Relaxed structures from a DFT study of these cases:
- tetrakis(dimethylamido)hafnium adsorbed on a full inhibitor layer of (dimethylamino)trimethylsilane (bound by SiMe3(NMe2) → SiC4H12N* + CH3*; 0.9 per nm²) on bare amorphous Al2O3
- the reaction [C4H12NSi]* + Hf(NMe2)4 → NMe2* + [C4H12NSi]Hf(NMe2)3* (Hf(NMe2)4 = tetrakis(dimethylamido)hafnium) at a full inhibitor layer of (dimethylamino)trimethylsilane (bound by SiMe3(NMe2) → SiC4H12N* + CH3*; 0.9 per nm²) on bare amorphous Al2O3
- the reaction Hf(NMe2)4 → Hf(NMe2)3* + NMe2* (Hf(NMe2)4 = tetrakis(dimethylamido)hafnium) at a full inhibitor layer of (dimethylamino)trimethylsilane (bound by SiMe3(NMe2) → SiC4H12N* + CH3*; 0.9 per nm²) on bare amorphous Al2O3

They can include metastable forms and reference structures, such as a clean host or a free molecule. Learned potentials proposed many of the starting structures, and made any amorphous part.

A slab (Al36C13H45HfN5O57Si), relaxed in r2SCAN+rVV10 with the first 52 atoms held:
158
Lattice="10.3634 0 0 -0.0736 10.699 0 0 0 30" pbc="T T F"
H 0.559 4.656 6
H 9.607 0.713 6.199
H 5.632 10.403 6.731
O 0.467 5.129 6.829
O 9.748 10.666 6.761
H 9.216 6.821 7.071
O 5.081 10.394 7.52
H 5.85 3.325 7.611
H 1.074 0.032 7.696
O 8.667 6.339 7.703
O 9.895 2.857 7.856
O 7.309 9.059 7.923
O 7.394 1.112 8.008
O 5.21 2.731 8.013
O 2.407 3.369 8.13
Al 9.449 4.684 8.081
Al 1.776 5.05 8.104
O 2.843 6.349 8.106
Al 8.641 10.293 8.097
O 1.708 0.529 8.281
Al 1.059 2.227 8.485
Al 5.694 1.061 8.626
O 7.882 4.029 8.639
O 9.609 8.793 8.656
Al 8.473 2.212 8.85
Al 5.698 9.097 8.78
Al 8.071 7.672 8.858
O 3.776 9.044 9.201
Al 3.864 3.176 9.336
O 0.419 4.942 9.326
O 9.387 0.712 9.424
Al 3.141 7.388 9.432
O 4.031 1.361 9.509
O 6.329 7.542 9.528
Al 2.936 10.63 9.5
O 5.972 10.427 9.972
Al 6.879 4.149 10.114
O 0.801 2.328 10.245
O 5.134 4.168 10.174
Al 10.305 8.272 10.16
O 1.593 7.613 10.329
O 9.011 7.104 10.36
O 7.605 2.534 10.503
O 2.728 4.054 10.619
Al 0.226 0.58 10.739
O 4.096 6.629 10.674
Al 0.954 4.024 10.781
O 1.936 10.629 10.955
O 7.274 5.504 11.122
Al 5.875 6.843 11.183
O 9.971 9.604 11.252
Al 4.009 4.947 11.604
Al 5.861 10.135 11.68
Al 8.961 6.022 11.76
Al 8.116 1.863 12.024
O 10.129 4.601 12.003
Al 1.879 7.191 12.047
O 9.793 1.378 12.164
O 6.237 8.408 12.157
O 7.273 0.357 12.424
O 0.153 7.32 12.494
O 2.47 5.626 12.614
O 5.211 5.949 12.645
O 4.382 10.558 12.596
O 4.538 3.465 12.737
Al 2.47 10.387 12.683
O 2.614 8.513 12.948
Al 10.097 8.978 12.897
O 2.232 1.44 13.342
O 7.553 2.737 13.493
O 8.531 5.883 13.482
O 0.794 10.212 13.535
Al 0.378 1.27 13.711
O 8.541 8.963 13.738
Al 3.423 2.593 13.836
Al 6.876 8.357 13.814
Al 5.888 3.193 13.901
Al 9.85 4.58 13.902
Al 7.904 10.606 14.024
O 10.327 2.915 14.29
Al 4.878 0.026 14.368
Al 2.374 5.35 14.361
Al 5.082 6.052 14.354
O 4.919 1.787 14.568
O 6.375 9.923 14.606
O 9.195 0.838 14.754
O 0.698 5.583 14.8
Al 2.733 8.358 14.755
O 2.942 3.854 14.884
O 6.05 4.654 14.903
O 3.504 6.663 14.92
O 6.428 7.081 14.867
Al 7.635 5.667 14.994
Al 8.649 2.563 15.137
O 3.592 9.794 15.11
O 8.712 4.341 15.408
O 1.219 8.181 15.571
Al 0.188 6.885 15.822
O 8.743 6.873 16.088
H 1.553 0.342 16.334
H 1.617 2.14 16.27
C 7.418 2.063 16.638
H 7.105 1.013 16.676
H 3.04 1.189 16.719
H 6.509 2.668 16.694
C 1.946 1.246 16.822
H 3.527 3.649 17.188
H 10.126 4.458 17.304
H 7.948 2.243 17.583
H 5.172 4.122 17.59
H 5.147 9.579 17.551
Si 8.785 6.931 17.748
H 1.449 4.772 17.751
N 0.183 6.476 17.786
H 9.202 9.34 17.766
H 3.416 9.419 17.815
H 9.965 0.618 17.866
H 10.117 2.361 17.968
C 4.146 4.069 17.984
C 0.41 5.017 17.981
H 7.769 4.699 18.058
H 3.819 5.114 18.148
H 7.525 8.964 18.144
N 1.562 1.31 18.224
C 8.559 8.661 18.331
C 4.374 9.495 18.332
C 0.138 1.421 18.39
H 6.631 6.005 18.415
H 2.139 6.995 18.37
H 0.986 8.328 18.436
C 7.672 5.684 18.52
C 1.112 7.263 18.625
H 4.556 8.55 18.872
H 0.201 4.728 19.016
H 6.553 0.282 19.134
N 4.07 3.293 19.201
N 4.387 10.626 19.231
H 10.226 1.387 19.447
H 8.761 8.797 19.396
Hf 3.151 1.473 19.457
H 7.865 5.584 19.591
H 0.947 7.051 19.685
C 5.752 0.096 19.865
H 5.985 3.806 19.958
C 4.92 3.844 20.234
H 4.677 4.901 20.436
H 5.959 9.906 20.455
H 5.741 0.948 20.557
H 1.633 3.33 21.006
H 4.798 3.298 21.174
N 2.531 1.469 21.395
C 1.769 2.621 21.832
H 3.294 10.395 22.12
H 0.77 2.34 22.198
C 2.773 0.54 22.473
H 2.275 3.163 22.646
H 1.834 0.143 22.888
H 3.315 1.014 23.306

A slab (Al36C13H45HfN5O57Si), relaxed in r2SCAN+rVV10 with the first 52 atoms held:
158
Lattice="10.3634 0 0 -0.0736 10.699 0 0 0 30" pbc="T T F"
H 0.559 4.656 6
H 9.607 0.713 6.199
H 5.632 10.403 6.731
O 0.467 5.129 6.829
O 9.748 10.666 6.761
H 9.216 6.821 7.071
O 5.081 10.394 7.52
H 5.85 3.325 7.611
H 1.074 0.032 7.696
O 8.667 6.339 7.703
O 9.895 2.857 7.856
O 7.309 9.059 7.923
O 7.394 1.112 8.008
O 5.21 2.731 8.013
O 2.407 3.369 8.13
Al 9.449 4.684 8.081
Al 1.776 5.05 8.104
O 2.843 6.349 8.106
Al 8.641 10.293 8.097
O 1.708 0.529 8.281
Al 1.059 2.227 8.485
Al 5.694 1.061 8.626
O 7.882 4.029 8.639
O 9.609 8.793 8.656
Al 8.473 2.212 8.85
Al 5.698 9.097 8.78
Al 8.071 7.672 8.858
O 3.776 9.044 9.201
Al 3.864 3.176 9.336
O 0.419 4.942 9.326
O 9.387 0.712 9.424
Al 3.141 7.388 9.432
O 4.031 1.361 9.509
O 6.329 7.542 9.528
Al 2.936 10.63 9.5
O 5.972 10.427 9.972
Al 6.879 4.149 10.114
O 0.801 2.328 10.245
O 5.134 4.168 10.174
Al 10.305 8.272 10.16
O 1.593 7.613 10.329
O 9.011 7.104 10.36
O 7.605 2.534 10.503
O 2.728 4.054 10.619
Al 0.226 0.58 10.739
O 4.096 6.629 10.674
Al 0.954 4.024 10.781
O 1.936 10.629 10.955
O 7.274 5.504 11.122
Al 5.875 6.843 11.183
O 9.971 9.604 11.252
Al 4.009 4.947 11.604
Al 5.861 10.137 11.681
Al 8.961 6.02 11.757
Al 8.116 1.868 12.025
O 10.132 4.603 12.003
Al 1.883 7.191 12.049
O 9.791 1.376 12.166
O 6.237 8.41 12.157
O 7.272 0.36 12.421
O 0.158 7.32 12.496
O 2.47 5.625 12.62
O 5.211 5.949 12.642
O 4.383 10.559 12.602
O 4.535 3.466 12.745
Al 2.471 10.391 12.677
O 2.62 8.517 12.946
Al 10.104 8.978 12.898
O 2.234 1.443 13.333
O 7.553 2.741 13.495
O 8.532 5.884 13.477
O 0.797 10.217 13.535
Al 0.379 1.274 13.711
O 8.546 8.967 13.733
Al 3.423 2.59 13.846
Al 6.88 8.361 13.813
Al 5.888 3.192 13.904
Al 9.851 4.584 13.904
Al 7.91 10.61 14.018
O 10.325 2.919 14.288
Al 4.885 0.022 14.374
Al 2.375 5.34 14.367
Al 5.082 6.052 14.351
O 4.921 1.783 14.571
O 6.388 9.928 14.61
O 9.193 0.844 14.761
O 0.701 5.575 14.815
Al 2.746 8.352 14.751
O 2.935 3.844 14.899
O 6.05 4.655 14.903
O 3.505 6.655 14.923
O 6.424 7.085 14.863
Al 7.633 5.671 14.988
Al 8.653 2.573 15.142
O 3.628 9.766 15.133
O 8.715 4.354 15.411
O 1.218 8.184 15.54
Al 0.185 6.894 15.808
O 8.739 6.907 16.039
H 1.743 1.743 16.061
H 1.271 0.066 16.48
C 7.417 2.104 16.647
H 6.437 2.588 16.602
H 2.905 0.617 16.783
C 1.86 0.937 16.804
H 7.237 1.034 16.795
H 3.297 3.85 17.331
H 9.431 9.535 17.323
H 10.248 2.586 17.418
H 5.032 4.059 17.517
H 9.882 4.654 17.495
H 7.874 2.466 17.578
H 7.703 9.408 17.627
Si 8.753 7.222 17.666
N 0.115 6.659 17.806
H 4.892 9.532 17.843
H 5.173 0.588 17.913
H 9.779 0.966 17.917
H 1.223 4.85 17.927
C 8.682 9.038 17.947
N 1.475 1.414 18.121
C 4.077 4.069 18.062
C 0.211 5.21 18.128
C 0.09 1.798 18.16
H 7.548 5.143 18.242
H 1.066 8.488 18.298
H 3.933 5.098 18.439
H 6.521 6.576 18.39
H 2.094 7.059 18.393
C 5.04 10.383 18.528
C 7.526 6.185 18.574
C 1.091 7.441 18.593
H 8.836 9.342 18.985
H 6.023 10.264 19.013
H 10.175 2.185 19.145
N 4.068 3.103 19.138
H -0.023 5.03 19.181
Hf 2.905 1.492 19.546
H 6.16 3.137 19.478
N 3.977 10.485 19.508
H 7.689 6.203 19.654
H 0.891 7.348 19.666
H 3.743 8.397 19.746
C 5.209 3.251 20.02
C 3.912 9.311 20.34
H 5.221 4.235 20.517
H 5.194 2.49 20.813
H 0.884 10.627 20.82
H 4.846 9.152 20.904
H 3.1 9.388 21.07
N 1.962 1.706 21.333
C 1.019 0.651 21.646
H 0.002 1.041 21.804
H 2.745 3.488 22.096
C 2.03 2.709 22.368
H 1.054 3.19 22.534
H 1.303 0.093 22.551
H 2.346 2.282 23.331

A slab (Al36C13H45HfN5O57Si), relaxed in r2SCAN+rVV10 with the first 52 atoms held:
158
Lattice="10.3634 0 0 -0.0736 10.699 0 0 0 30" pbc="T T F"
H 0.559 4.656 6
H 9.607 0.713 6.199
H 5.632 10.403 6.731
O 0.467 5.129 6.829
O 9.748 10.666 6.761
H 9.216 6.821 7.071
O 5.081 10.394 7.52
H 5.85 3.325 7.611
H 1.074 0.032 7.696
O 8.667 6.339 7.703
O 9.895 2.857 7.856
O 7.309 9.059 7.923
O 7.394 1.112 8.008
O 5.21 2.731 8.013
O 2.407 3.369 8.13
Al 9.449 4.684 8.081
Al 1.776 5.05 8.104
O 2.843 6.349 8.106
Al 8.641 10.293 8.097
O 1.708 0.529 8.281
Al 1.059 2.227 8.485
Al 5.694 1.061 8.626
O 7.882 4.029 8.639
O 9.609 8.793 8.656
Al 8.473 2.212 8.85
Al 5.698 9.097 8.78
Al 8.071 7.672 8.858
O 3.776 9.044 9.201
Al 3.864 3.176 9.336
O 0.419 4.942 9.326
O 9.387 0.712 9.424
Al 3.141 7.388 9.432
O 4.031 1.361 9.509
O 6.329 7.542 9.528
Al 2.936 10.63 9.5
O 5.972 10.427 9.972
Al 6.879 4.149 10.114
O 0.801 2.328 10.245
O 5.134 4.168 10.174
Al 10.305 8.272 10.16
O 1.593 7.613 10.329
O 9.011 7.104 10.36
O 7.605 2.534 10.503
O 2.728 4.054 10.619
Al 0.226 0.58 10.739
O 4.096 6.629 10.674
Al 0.954 4.024 10.781
O 1.936 10.629 10.955
O 7.274 5.504 11.122
Al 5.875 6.843 11.183
O 9.971 9.604 11.252
Al 4.009 4.947 11.604
Al 5.861 10.135 11.68
Al 8.962 6.023 11.761
Al 8.116 1.863 12.023
O 10.13 4.601 12.004
Al 1.879 7.191 12.046
O 9.792 1.377 12.163
O 6.237 8.408 12.157
O 7.272 0.357 12.423
O 0.153 7.321 12.494
O 2.469 5.627 12.615
O 5.209 5.95 12.645
O 4.383 10.561 12.594
O 4.538 3.466 12.737
Al 2.472 10.388 12.683
O 2.615 8.513 12.944
Al 10.098 8.979 12.897
O 2.232 1.443 13.341
O 7.553 2.739 13.491
O 8.532 5.884 13.483
O 0.795 10.215 13.534
Al 0.378 1.271 13.708
O 8.542 8.964 13.737
Al 3.424 2.595 13.836
Al 6.877 8.356 13.813
Al 5.889 3.195 13.9
Al 9.85 4.579 13.901
Al 7.903 10.607 14.022
O 10.327 2.915 14.289
Al 4.879 0.028 14.366
Al 2.374 5.351 14.361
Al 5.083 6.053 14.353
O 4.92 1.788 14.566
O 6.375 9.923 14.605
Al 2.733 8.359 14.749
O 9.193 0.838 14.754
O 0.698 5.581 14.8
O 2.944 3.857 14.885
O 6.05 4.654 14.903
O 3.504 6.665 14.919
O 6.429 7.081 14.866
Al 7.635 5.667 14.995
Al 8.648 2.563 15.136
O 3.588 9.797 15.103
O 8.713 4.341 15.41
O 1.216 8.181 15.558
Al 0.186 6.886 15.816
O 8.743 6.876 16.088
H 1.622 2.136 16.267
H 1.549 0.341 16.353
H 7.079 1.015 16.648
C 7.41 2.06 16.629
H 3.043 1.183 16.72
H 6.509 2.677 16.69
C 1.95 1.248 16.829
H 3.563 3.665 17.195
H 10.119 4.475 17.327
H 7.935 2.215 17.581
H 5.202 4.136 17.626
H 5.203 9.64 17.552
Si 8.789 6.95 17.748
H 9.185 9.364 17.737
H 1.447 4.786 17.756
N 0.187 6.495 17.786
H 3.477 9.448 17.835
H 9.964 0.643 17.91
H 10.134 2.387 17.935
C 4.166 4.1 17.995
C 0.412 5.038 17.994
H 7.76 4.724 18.07
H 3.842 5.149 18.125
N 1.571 1.332 18.232
H 7.523 8.975 18.168
H 2.147 7.017 18.35
C 8.565 8.682 18.324
C 4.438 9.554 18.342
C 0.148 1.462 18.397
H 6.633 6.041 18.415
H 0.997 8.352 18.411
C 7.67 5.712 18.526
C 1.122 7.29 18.61
H 4.644 8.622 18.896
H 0.211 4.76 19.032
H 6.598 0.382 19.105
N 4.51 0.001 19.221
N 4.055 3.354 19.229
H 8.798 8.825 19.381
Hf 3.165 1.515 19.46
H 10.237 1.475 19.456
H 7.859 5.616 19.598
H 0.967 7.09 19.675
C 5.803 0.206 19.845
H 5.948 3.884 20.03
C 4.873 3.932 20.271
H 4.629 4.996 20.433
H 5.782 1.078 20.511
H 6.023 10.038 20.458
H 1.561 3.269 21.02
H 4.72 3.414 21.223
N 2.565 1.462 21.4
C 1.739 2.566 21.843
H 3.429 10.431 22.101
H 0.757 2.227 22.207
C 2.871 0.543 22.469
H 2.213 3.134 22.658
H 1.96 0.095 22.896
H 3.401 1.04 23.298

A slab (Al36C5H21NO57Si), relaxed in r2SCAN+rVV10 with the first 52 atoms held:
121
Lattice="10.3634 0 0 -0.0736 10.699 0 0 0 27.5" pbc="T T F"
H 0.559 4.656 6
H 9.607 0.713 6.199
H 5.632 10.403 6.731
O 0.467 5.129 6.829
O 9.748 10.666 6.761
H 9.216 6.821 7.071
O 5.081 10.394 7.52
H 5.85 3.325 7.611
H 1.074 0.032 7.696
O 8.667 6.339 7.703
O 9.895 2.857 7.856
O 7.309 9.059 7.923
O 7.394 1.112 8.008
O 5.21 2.731 8.013
O 2.407 3.369 8.13
Al 9.449 4.684 8.081
Al 1.776 5.05 8.104
O 2.843 6.349 8.106
Al 8.641 10.293 8.097
O 1.708 0.529 8.281
Al 1.059 2.227 8.485
Al 5.694 1.061 8.626
O 7.882 4.029 8.639
O 9.609 8.793 8.656
Al 8.473 2.212 8.85
Al 5.698 9.097 8.78
Al 8.071 7.672 8.858
O 3.776 9.044 9.201
Al 3.864 3.176 9.336
O 0.419 4.942 9.326
O 9.387 0.712 9.424
Al 3.141 7.388 9.432
O 4.031 1.361 9.509
O 6.329 7.542 9.528
Al 2.936 10.63 9.5
O 5.972 10.427 9.972
Al 6.879 4.149 10.114
O 0.801 2.328 10.245
O 5.134 4.168 10.174
Al 10.305 8.272 10.16
O 1.593 7.613 10.329
O 9.011 7.104 10.36
O 7.605 2.534 10.503
O 2.728 4.054 10.619
Al 0.226 0.58 10.739
O 4.096 6.629 10.674
Al 0.954 4.024 10.781
O 1.936 10.629 10.955
O 7.274 5.504 11.122
Al 5.875 6.843 11.183
O 9.971 9.604 11.252
Al 4.009 4.947 11.604
Al 5.855 10.138 11.682
Al 8.962 6.024 11.757
Al 8.115 1.863 12.024
O 10.126 4.598 12.001
Al 1.885 7.193 12.05
O 9.792 1.379 12.162
O 6.232 8.409 12.155
O 7.272 0.357 12.419
O 0.157 7.32 12.491
O 2.473 5.624 12.616
O 5.213 5.946 12.644
O 4.38 10.559 12.609
O 4.528 3.464 12.75
Al 2.471 10.391 12.683
Al 10.098 8.976 12.896
O 2.617 8.515 12.956
O 2.235 1.441 13.354
O 7.552 2.734 13.5
O 8.534 5.892 13.476
O 0.795 10.212 13.529
Al 0.379 1.268 13.707
O 8.54 8.96 13.731
Al 6.872 8.358 13.811
Al 3.422 2.593 13.868
Al 5.885 3.192 13.902
Al 9.851 4.576 13.891
Al 7.903 10.604 14.015
O 10.334 2.913 14.29
Al 4.872 0.024 14.389
Al 2.379 5.344 14.364
Al 5.08 6.049 14.353
O 4.93 1.785 14.578
O 6.376 9.923 14.603
O 9.195 0.835 14.743
O 0.698 5.577 14.781
Al 2.732 8.363 14.766
O 2.948 3.858 14.914
O 6.052 4.652 14.905
O 3.504 6.663 14.922
O 6.428 7.079 14.862
Al 7.632 5.666 14.981
Al 8.668 2.564 15.136
O 3.597 9.789 15.145
O 8.717 4.348 15.394
O 1.21 8.171 15.564
Al 0.176 6.877 15.792
O 8.737 6.873 16.092
H 7.107 1.066 16.696
C 7.547 2.069 16.711
H 6.736 2.773 16.923
H 10.16 4.389 17.264
H 8.206 2.08 17.593
H 1.494 4.734 17.612
Si 8.805 6.862 17.75
N 0.205 6.412 17.751
C 0.467 4.955 17.912
H 9.223 9.285 17.909
H 7.849 4.602 18.019
H 6.659 5.868 18.341
H 2.168 6.941 18.292
H 7.549 8.875 18.259
H 1.009 8.264 18.38
C 8.584 8.564 18.426
C 7.705 5.578 18.485
C 1.146 7.202 18.571
H 0.324 4.653 18.953
H 8.785 8.625 19.498
H 7.867 5.481 19.561
H 1.006 6.991 19.636

A slab (Al36C13H45HfN5O57Si), relaxed in r2SCAN+rVV10 with the first 52 atoms held:
158
Lattice="10.3634 0 0 -0.0736 10.699 0 0 0 30" pbc="T T F"
H 0.559 4.656 6
H 9.607 0.713 6.199
H 5.632 10.403 6.731
O 0.467 5.129 6.829
O 9.748 10.666 6.761
H 9.216 6.821 7.071
O 5.081 10.394 7.52
H 5.85 3.325 7.611
H 1.074 0.032 7.696
O 8.667 6.339 7.703
O 9.895 2.857 7.856
O 7.309 9.059 7.923
O 7.394 1.112 8.008
O 5.21 2.731 8.013
O 2.407 3.369 8.13
Al 9.449 4.684 8.081
Al 1.776 5.05 8.104
O 2.843 6.349 8.106
Al 8.641 10.293 8.097
O 1.708 0.529 8.281
Al 1.059 2.227 8.485
Al 5.694 1.061 8.626
O 7.882 4.029 8.639
O 9.609 8.793 8.656
Al 8.473 2.212 8.85
Al 5.698 9.097 8.78
Al 8.071 7.672 8.858
O 3.776 9.044 9.201
Al 3.864 3.176 9.336
O 0.419 4.942 9.326
O 9.387 0.712 9.424
Al 3.141 7.388 9.432
O 4.031 1.361 9.509
O 6.329 7.542 9.528
Al 2.936 10.63 9.5
O 5.972 10.427 9.972
Al 6.879 4.149 10.114
O 0.801 2.328 10.245
O 5.134 4.168 10.174
Al 10.305 8.272 10.16
O 1.593 7.613 10.329
O 9.011 7.104 10.36
O 7.605 2.534 10.503
O 2.728 4.054 10.619
Al 0.226 0.58 10.739
O 4.096 6.629 10.674
Al 0.954 4.024 10.781
O 1.936 10.629 10.955
O 7.274 5.504 11.122
Al 5.875 6.843 11.183
O 9.971 9.604 11.252
Al 4.009 4.947 11.604
Al 5.841 10.121 11.687
Al 8.945 6.04 11.805
Al 8.118 1.85 12.006
O 10.156 4.656 12.024
O 9.798 1.375 12.14
Al 1.861 7.184 12.058
O 6.214 8.397 12.15
O 7.239 0.366 12.414
O 0.147 7.347 12.482
O 2.458 5.627 12.615
O 5.241 5.907 12.606
O 4.345 10.489 12.648
Al 2.446 10.365 12.676
O 4.527 3.466 12.751
Al 10.065 8.985 12.893
O 2.614 8.471 13.053
O 2.249 1.402 13.335
O 7.555 2.734 13.451
O 8.538 5.933 13.569
O 0.798 10.186 13.556
Al 0.393 1.298 13.669
O 8.507 8.986 13.68
Al 3.399 2.603 13.834
Al 6.887 8.32 13.796
Al 5.898 3.153 13.886
Al 9.92 4.701 13.966
Al 7.871 10.607 14.013
O 0.043 2.961 14.228
Al 5.198 5.961 14.306
Al 4.87 0.02 14.404
Al 2.357 5.377 14.371
O 4.898 1.773 14.548
O 9.208 0.864 14.646
O 6.343 9.893 14.568
O 3.645 6.553 14.837
O 6.465 7.046 14.843
Al 2.994 8.211 14.782
O 2.828 3.84 14.856
O 6.089 4.574 14.923
O 0.731 5.903 14.873
Al 8.675 2.571 15.035
Al 7.652 5.604 15.169
O 3.649 9.747 15.287
O 8.811 4.293 15.366
H 2.493 1.262 15.947
H 1.107 10.101 15.976
Al 0.444 7.146 16.208
H 6.782 1.103 16.261
O 2.038 7.943 16.261
H 8.212 9.996 16.298
N 9.894 8.732 16.443
C 7.427 1.958 16.495
H 7.828 8.287 16.604
H 10.147 0.116 16.709
H 3.483 2.52 16.695
H 0.367 4.078 16.694
C 0.332 9.918 16.724
O 8.132 6.255 16.769
C 8.535 9.081 16.805
C 2.785 1.705 16.903
H 6.768 2.738 16.888
H 1.945 4.706 17.189
H 8.03 1.598 17.34
H 1.877 2.16 17.333
H 4.08 6.437 17.358
C 0.901 4.588 17.49
H 5.83 6.68 17.487
Hf 3.016 9.397 17.566
H 0.753 9.898 17.75
N 3.346 0.711 17.783
N 0.298 5.924 17.763
H 8.464 9.338 17.873
C 4.864 6.909 17.954
N 4.655 8.338 18.044
H 8.809 3.33 18.119
Si 8.852 5.822 18.133
H 0.876 3.985 18.401
H 6.676 8.721 18.453
H 4.741 1.966 18.749
H 2.114 6.488 18.679
C 8.521 4.125 18.798
C 5.686 8.981 18.831
H 5.597 10.069 18.785
C 1.048 6.486 18.912
C 3.855 1.355 18.977
H 7.452 4.012 19.001
H 4.864 6.436 18.953
H 0.741 7.508 19.115
H 1.196 0.348 19.404
H 3.102 2.028 19.42
H 8.79 8.023 19.371
C 8.516 6.984 19.549
N 2.312 9.308 19.53
H 4.127 0.622 19.737
H 9.047 3.987 19.748
H 0.897 5.87 19.803
H 7.445 6.957 19.763
H 5.643 8.676 19.89
C 1.365 10.245 20.103
H 3.475 7.684 20.193
H 0.421 9.754 20.398
H 9.031 6.644 20.45
C 2.768 8.419 20.576
H 1.844 0.015 21.013
H 1.935 7.875 21.053
H 3.265 8.979 21.385

A slab (Al36C5H21NO57Si), relaxed in r2SCAN+rVV10 with the first 52 atoms held:
121
Lattice="10.3634 0 0 -0.0736 10.699 0 0 0 27.5" pbc="T T F"
H 0.559 4.656 6
H 9.607 0.713 6.199
H 5.632 10.403 6.731
O 0.467 5.129 6.829
O 9.748 10.666 6.761
H 9.216 6.821 7.071
O 5.081 10.394 7.52
H 5.85 3.325 7.611
H 1.074 0.032 7.696
O 8.667 6.339 7.703
O 9.895 2.857 7.856
O 7.309 9.059 7.923
O 7.394 1.112 8.008
O 5.21 2.731 8.013
O 2.407 3.369 8.13
Al 9.449 4.684 8.081
Al 1.776 5.05 8.104
O 2.843 6.349 8.106
Al 8.641 10.293 8.097
O 1.708 0.529 8.281
Al 1.059 2.227 8.485
Al 5.694 1.061 8.626
O 7.882 4.029 8.639
O 9.609 8.793 8.656
Al 8.473 2.212 8.85
Al 5.698 9.097 8.78
Al 8.071 7.672 8.858
O 3.776 9.044 9.201
Al 3.864 3.176 9.336
O 0.419 4.942 9.326
O 9.387 0.712 9.424
Al 3.141 7.388 9.432
O 4.031 1.361 9.509
O 6.329 7.542 9.528
Al 2.936 10.63 9.5
O 5.972 10.427 9.972
Al 6.879 4.149 10.114
O 0.801 2.328 10.245
O 5.134 4.168 10.174
Al 10.305 8.272 10.16
O 1.593 7.613 10.329
O 9.011 7.104 10.36
O 7.605 2.534 10.503
O 2.728 4.054 10.619
Al 0.226 0.58 10.739
O 4.096 6.629 10.674
Al 0.954 4.024 10.781
O 1.936 10.629 10.955
O 7.274 5.504 11.122
Al 5.875 6.843 11.183
O 9.971 9.604 11.252
Al 4.009 4.947 11.604
Al 5.855 10.138 11.683
Al 8.96 6.023 11.756
Al 8.115 1.864 12.025
O 10.126 4.599 11.999
Al 1.885 7.194 12.051
O 9.793 1.381 12.162
O 6.233 8.409 12.155
O 7.272 0.357 12.418
O 0.158 7.322 12.493
O 2.474 5.625 12.616
O 5.213 5.947 12.643
O 4.381 10.559 12.609
O 4.528 3.465 12.749
Al 2.471 10.391 12.684
Al 10.098 8.977 12.896
O 2.618 8.517 12.955
O 2.236 1.442 13.353
O 7.552 2.734 13.5
O 8.533 5.893 13.475
O 0.795 10.214 13.53
Al 0.38 1.269 13.706
O 8.54 8.962 13.732
Al 6.873 8.359 13.811
Al 3.422 2.594 13.868
Al 5.886 3.193 13.901
Al 9.852 4.578 13.891
Al 7.903 10.605 14.016
O 10.335 2.914 14.29
Al 4.873 0.026 14.388
Al 2.38 5.344 14.364
Al 5.08 6.05 14.352
O 4.931 1.787 14.577
O 6.377 9.924 14.604
O 9.194 0.837 14.743
O 0.7 5.577 14.782
Al 2.732 8.364 14.766
O 2.949 3.858 14.914
O 6.052 4.653 14.904
O 3.504 6.665 14.922
O 6.428 7.081 14.862
Al 7.631 5.667 14.98
Al 8.669 2.566 15.135
O 3.596 9.791 15.144
O 8.717 4.351 15.392
O 1.212 8.171 15.567
Al 0.178 6.877 15.793
O 8.739 6.881 16.085
H 7.13 1.071 16.724
C 7.551 2.082 16.716
H 6.728 2.777 16.91
H 10.077 4.41 17.279
H 8.21 2.129 17.597
H 1.422 4.699 17.625
Si 8.804 6.917 17.741
N 0.19 6.42 17.757
H 9.299 9.321 17.805
C 0.404 4.956 17.924
H 7.762 4.701 18.05
H 7.616 8.99 18.196
H 2.165 6.892 18.306
H 6.629 6.02 18.366
H 1.043 8.247 18.393
C 8.641 8.646 18.36
C 7.662 5.688 18.505
C 1.149 7.181 18.581
H 0.251 4.665 18.967
H 8.863 8.743 19.425
H 7.828 5.593 19.581
H 1 6.972 19.645
